Relaxed structures: YVN2

Films of YVN2 with (11-20) faces were cut to different thicknesses. Each has the bulk's composition, and bare surfaces. Indices refer to the conventional cell of the ordered crystal (P63/mmc). The in-plane lattice was held at the bulk's, and all atoms relaxed.

YVN2 (P63/mmc), relaxed in PBEsol (GPAW):
{"group": "P6_3/mmc", "cell": {"a": 3.073, "c": 10.617}, "sites": [["N", "4f", "1/3", "2/3", 0.6388], ["V", "2c", "1/3", "2/3", 0.25], ["Y", "2a", 0, 0, 0]]}

The (11-20) surface of YVN2 (P63/mmc), 4.6 Å film, relaxed in r2SCAN (VASP):
24
Lattice="10.7126 0 0 0 5.3665 0 0 0 16.0726" pbc="T T F"
Y 0 2.683 6.26
Y 5.356 2.683 6.26
N 1.402 0.965 6.535
N 3.954 0.965 6.535
N 6.759 4.401 6.535
N 9.31 4.401 6.535
V 8.034 0.245 6.721
V 2.678 5.122 6.721
Y 0 0 8.036
Y 5.356 0 8.036
N 6.729 1.821 8.036
N 9.34 1.821 8.036
V 2.678 2.083 8.036
V 8.034 3.284 8.036
N 1.373 3.545 8.036
N 3.983 3.545 8.036
V 8.034 0.245 9.352
V 2.678 5.122 9.352
N 1.402 0.965 9.537
N 3.954 0.965 9.537
N 6.759 4.401 9.537
N 9.31 4.401 9.537
Y 0 2.683 9.813
Y 5.356 2.683 9.813

The (11-20) surface of YVN2 (P63/mmc), 4.6 Å film, relaxed in PBEsol (GPAW):
24
Lattice="10.6173 0 0 0 5.3219 0 0 0 16.0726" pbc="T T F"
Y 0 2.661 6.316
Y 5.309 2.661 6.316
N 1.407 0.95 6.55
N 3.902 0.95 6.55
N 6.716 4.372 6.55
N 9.21 4.372 6.55
V 7.963 0.31 6.774
V 2.654 5.011 6.774
Y 0 0 8.036
Y 5.309 0 8.036
N 6.669 1.816 8.036
N 9.257 1.816 8.036
V 2.654 2.026 8.036
V 7.963 3.296 8.036
N 1.36 3.506 8.036
N 3.948 3.506 8.036
V 7.963 0.31 9.298
V 2.654 5.011 9.298
N 1.407 0.95 9.523
N 3.902 0.95 9.523
N 6.716 4.372 9.523
N 9.21 4.372 9.523
Y 0 2.661 9.757
Y 5.309 2.661 9.757

The (11-20) surface of YVN2 (P63/mmc), 6.1 Å film, relaxed in r2SCAN (VASP):
32
Lattice="10.7126 0 0 0 5.3665 0 0 0 17.6089" pbc="T T F"
Y 0 2.683 6.156
Y 5.356 2.683 6.156
N 1.429 0.978 6.63
N 3.928 0.978 6.63
N 6.785 4.388 6.63
N 9.284 4.388 6.63
V 8.034 0.366 6.845
V 2.678 5.001 6.845
N 6.736 1.773 7.749
N 9.333 1.773 7.749
N 1.38 3.593 7.749
N 3.977 3.593 7.749
V 2.678 2.135 7.804
V 8.034 3.232 7.804
Y 0 0 8.045
Y 5.356 0 8.045
Y 0 2.683 9.564
Y 5.356 2.683 9.564
V 8.034 0.548 9.805
V 2.678 4.818 9.805
N 1.38 0.91 9.86
N 3.977 0.91 9.86
N 6.736 4.457 9.86
N 9.333 4.457 9.86
V 2.678 2.318 10.764
V 8.034 3.049 10.764
N 6.785 1.705 10.979
N 9.284 1.705 10.979
N 1.429 3.661 10.979
N 3.928 3.661 10.979
Y 0 0 11.453
Y 5.356 0 11.453

The (11-20) surface of YVN2 (P63/mmc), 6.1 Å film, relaxed in PBEsol (GPAW):
32
Lattice="10.6173 0 0 0 5.3219 0 0 0 17.6089" pbc="T T F"
Y 0 2.661 6.251
Y 5.309 2.661 6.251
N 1.423 0.965 6.655
N 3.885 0.965 6.655
N 6.732 4.356 6.655
N 9.194 4.356 6.655
V 7.963 0.393 6.838
V 2.654 4.929 6.838
N 6.713 1.755 7.843
N 9.213 1.755 7.843
N 1.404 3.567 7.843
N 3.904 3.567 7.843
Y 0 0 8.05
Y 5.309 0 8.05
V 2.654 2.006 7.958
V 7.963 3.316 7.958
Y 0 2.661 9.559
Y 5.309 2.661 9.559
V 7.963 0.655 9.651
V 2.654 4.667 9.651
N 1.404 0.906 9.766
N 3.904 0.906 9.766
N 6.713 4.416 9.766
N 9.213 4.416 9.766
V 2.654 2.268 10.771
V 7.963 3.054 10.771
N 6.732 1.695 10.954
N 9.194 1.695 10.954
N 1.423 3.626 10.954
N 3.885 3.626 10.954
Y 0 0 11.358
Y 5.309 0 11.358

The (11-20) surface of YVN2 (P63/mmc), 7.7 Å film, spin-polarized, relaxed in r2SCAN (VASP) (doubtful):
40
Lattice="10.7126 0 0 0 5.3665 0 0 0 19.1452" pbc="T T F"
Y 0 2.683 6.242
Y 5.356 2.683 6.242
N 1.436 0.948 6.59
N 3.921 0.948 6.59
N 6.792 4.418 6.59
N 9.277 4.418 6.59
V 8.034 0.441 6.731
V 2.678 4.925 6.731
N 6.78 1.787 7.892
N 9.289 1.787 7.892
N 1.423 3.58 7.892
N 3.933 3.58 7.892
Y 0 0 7.985
Y 5.356 0 7.985
V 2.678 1.915 8.004
V 8.034 3.452 8.004
V 8.034 0.723 9.573
N 1.483 0.977 9.573
N 3.873 0.977 9.573
Y 0 2.683 9.573
Y 5.356 2.683 9.573
N 6.839 4.39 9.573
N 9.23 4.39 9.573
V 2.678 4.643 9.573
V 2.678 1.915 11.141
V 8.034 3.452 11.141
Y 0 0 11.16
Y 5.356 0 11.16
N 6.78 1.787 11.253
N 9.289 1.787 11.253
N 1.423 3.58 11.253
N 3.933 3.58 11.253
V 8.034 0.441 12.415
V 2.678 4.925 12.415
N 1.436 0.948 12.556
N 3.921 0.948 12.556
N 6.792 4.418 12.556
N 9.277 4.418 12.556
Y 0 2.683 12.903
Y 5.356 2.683 12.903

The (11-20) surface of YVN2 (P63/mmc), 7.7 Å film, spin-polarized, relaxed in PBEsol (GPAW) (doubtful):
40
Lattice="10.6173 0 0 0 5.3219 0 0 0 19.1452" pbc="T T F"
Y 0 2.661 6.285
Y 5.309 2.661 6.285
N 1.424 0.93 6.623
N 3.884 0.93 6.623
N 6.733 4.392 6.623
N 9.193 4.392 6.623
V 7.963 0.444 6.782
V 2.654 4.877 6.782
N 6.732 1.768 7.937
N 9.194 1.768 7.937
N 1.424 3.553 7.937
N 3.885 3.553 7.937
Y 0 0 8.023
Y 5.309 0 8.023
V 2.654 1.898 8.055
V 7.963 3.424 8.055
V 7.963 0.793 9.573
N 1.494 0.967 9.573
N 3.815 0.967 9.573
Y 0 2.661 9.573
Y 5.309 2.661 9.573
N 6.802 4.355 9.573
N 9.124 4.355 9.573
V 2.654 4.529 9.573
Y 0 0 11.122
Y 5.309 0 11.122
V 2.654 1.898 11.09
V 7.963 3.424 11.09
N 6.732 1.768 11.208
N 9.194 1.768 11.208
N 1.424 3.553 11.208
N 3.885 3.553 11.208
V 7.963 0.444 12.363
V 2.654 4.877 12.363
N 1.424 0.93 12.522
N 3.884 0.93 12.522
N 6.733 4.392 12.522
N 9.193 4.392 12.522
Y 0 2.661 12.86
Y 5.309 2.661 12.86
